Relaxed structures: Fm-3m Ag(111) on Immm LiC(101)

7 cells of Ag(111) on 3 of LiC(101), with [1-21] along [010]; the film is strained by −3.8% and −4.7% in the plane and +3.5% along its normal. The learned potential PET-MAD placed the film on the substrate, for up to three pairs of terminations. DFT then relaxed up to 6 Å on each side of the interface, with the rest of the substrate held and the rest of the film rigid, and the same atoms of each slab alone.

The interface (Ag35C42Li42), relaxed in r2SCAN+rVV10:
119
Lattice="2.8858 3.8507 0 -9.1502 3.8507 0 0 0 44.8" pbc="T T F"
Li -3.536 2.652 7.047
Li 0.476 2.652 7.047
Li -4.662 6.503 7.047
C -1.488 1.899 7.568
C -7.377 4.753 7.57
C -3.365 4.753 7.57
C 0.647 4.753 7.57
C -6.626 5.75 7.568
C -2.614 5.75 7.568
Li -0.165 0.128 8.282
Li -5.303 3.979 8.282
Li -1.291 3.979 8.282
Li -2.008 1.503 9.831
Li -7.147 5.354 9.831
Li -3.135 5.354 9.831
C 0.087 0.717 10.556
C -5.802 3.572 10.556
C -1.79 3.572 10.556
C 2.222 3.572 10.556
C -5.051 4.568 10.556
C -1.039 4.568 10.556
Li -3.701 2.777 11.265
Li 0.311 2.777 11.265
Li -4.828 6.627 11.265
Li -0.411 0.308 12.806
Li -5.549 4.159 12.806
Li -1.537 4.159 12.806
C -4.202 2.367 13.517
C -0.19 2.367 13.517
C -7.463 3.369 13.517
C -3.451 3.369 13.517
C 0.561 3.369 13.517
C -5.328 6.217 13.517
Li -2.104 1.577 14.228
Li -7.242 5.427 14.228
Li -3.23 5.427 14.228
Li -3.95 2.96 15.779
Li 0.062 2.96 15.779
Li -5.076 6.811 15.779
C -2.603 1.168 16.49
C -1.852 2.17 16.49
C -7.741 5.019 16.49
C -3.729 5.019 16.49
C -6.99 6.021 16.49
C -2.978 6.021 16.49
Li -0.505 0.378 17.201
Li -5.643 4.229 17.201
Li -1.631 4.229 17.201
Li -2.351 1.762 18.752
Li -7.489 5.613 18.752
Li -3.477 5.613 18.752
C -0.253 0.972 19.463
C -6.142 3.821 19.463
C -2.13 3.821 19.463
C 1.882 3.821 19.463
C -5.391 4.823 19.463
C -1.379 4.823 19.463
Li -4.044 3.031 20.174
Li -0.032 3.031 20.174
Li -5.17 6.881 20.174
Li -0.754 0.567 21.723
Li -5.892 4.418 21.723
Li -1.881 4.417 21.723
C -4.544 2.623 22.434
C -0.529 2.625 22.429
C -7.803 3.625 22.431
C -3.793 3.622 22.431
C 0.219 3.626 22.435
C -5.667 6.476 22.432
Li -2.446 1.835 23.134
Li -7.583 5.688 23.134
Li -3.574 5.684 23.135
Li -4.285 3.21 24.704
Li -0.27 3.21 24.705
Li -5.404 7.069 24.703
C -2.965 1.425 25.437
C -2.197 2.415 25.384
C 1.811 2.456 25.422
C -8.063 5.283 25.391
C -4.079 5.283 25.391
C -3.317 6.279 25.429
Li -0.858 0.683 25.942
Li -6.016 4.509 25.945
Li -2.014 4.498 25.932
Ag -5.508 2.596 28.258
Ag 1.8 3.128 28.339
Ag -7.717 4.249 28.346
Ag -0.402 4.798 28.264
Ag -0.76 2.053 28.425
Ag -2.958 3.688 28.43
Ag -5.15 5.337 28.431
Ag -0.125 0.613 30.789
Ag -2.33 2.264 30.831
Ag 0.215 3.377 30.78
Ag -4.533 3.912 30.81
Ag -1.979 5.028 30.75
Ag -6.738 5.569 30.809
Ag -4.183 6.669 30.794
Ag -1.721 0.817 33.219
Ag 0.823 1.917 33.219
Ag -3.923 2.467 33.219
Ag -1.379 3.567 33.219
Ag -6.125 4.117 33.219
Ag -3.581 5.217 33.219
Ag -5.783 6.868 33.219
Ag -0.764 2.092 35.647
Ag -5.51 2.642 35.647
Ag 1.779 3.192 35.647
Ag -2.967 3.742 35.647
Ag -7.713 4.292 35.647
Ag -0.423 4.842 35.647
Ag -5.169 5.392 35.647
Ag -0.149 0.623 38.105
Ag -2.351 2.274 38.105
Ag 0.193 3.374 38.105
Ag -4.553 3.924 38.105
Ag -2.009 5.024 38.105
Ag -6.755 5.574 38.105
Ag -4.211 6.675 38.105

The strained slab of Fm-3m Ag(111) alone (Ag35), relaxed in r2SCAN+rVV10:
35
Lattice="2.8858 3.8507 0 -9.1502 3.8507 0 0 0 23.04" pbc="T T F"
Ag -0.75 2.082 6.637
Ag -5.496 2.633 6.638
Ag 1.794 3.181 6.635
Ag -2.951 3.733 6.634
Ag -7.699 4.282 6.638
Ag -0.407 4.833 6.64
Ag -5.154 5.382 6.635
Ag -0.131 0.61 9.094
Ag -2.332 2.26 9.094
Ag 0.21 3.362 9.095
Ag -4.535 3.909 9.091
Ag -1.992 5.011 9.094
Ag -6.738 5.562 9.093
Ag -4.194 6.66 9.097
Ag -1.724 0.786 11.521
Ag 0.82 1.886 11.521
Ag -3.926 2.436 11.521
Ag -1.382 3.536 11.521
Ag -6.128 4.086 11.521
Ag -3.584 5.186 11.521
Ag -5.786 6.837 11.521
Ag -0.768 2.061 13.948
Ag -5.514 2.611 13.948
Ag 1.776 3.161 13.948
Ag -2.97 3.711 13.948
Ag -7.716 4.261 13.948
Ag -0.426 4.811 13.948
Ag -5.172 5.362 13.948
Ag -0.152 0.593 16.406
Ag -2.354 2.243 16.406
Ag 0.19 3.343 16.406
Ag -4.556 3.893 16.406
Ag -2.012 4.993 16.406
Ag -6.758 5.543 16.406
Ag -4.215 6.644 16.406
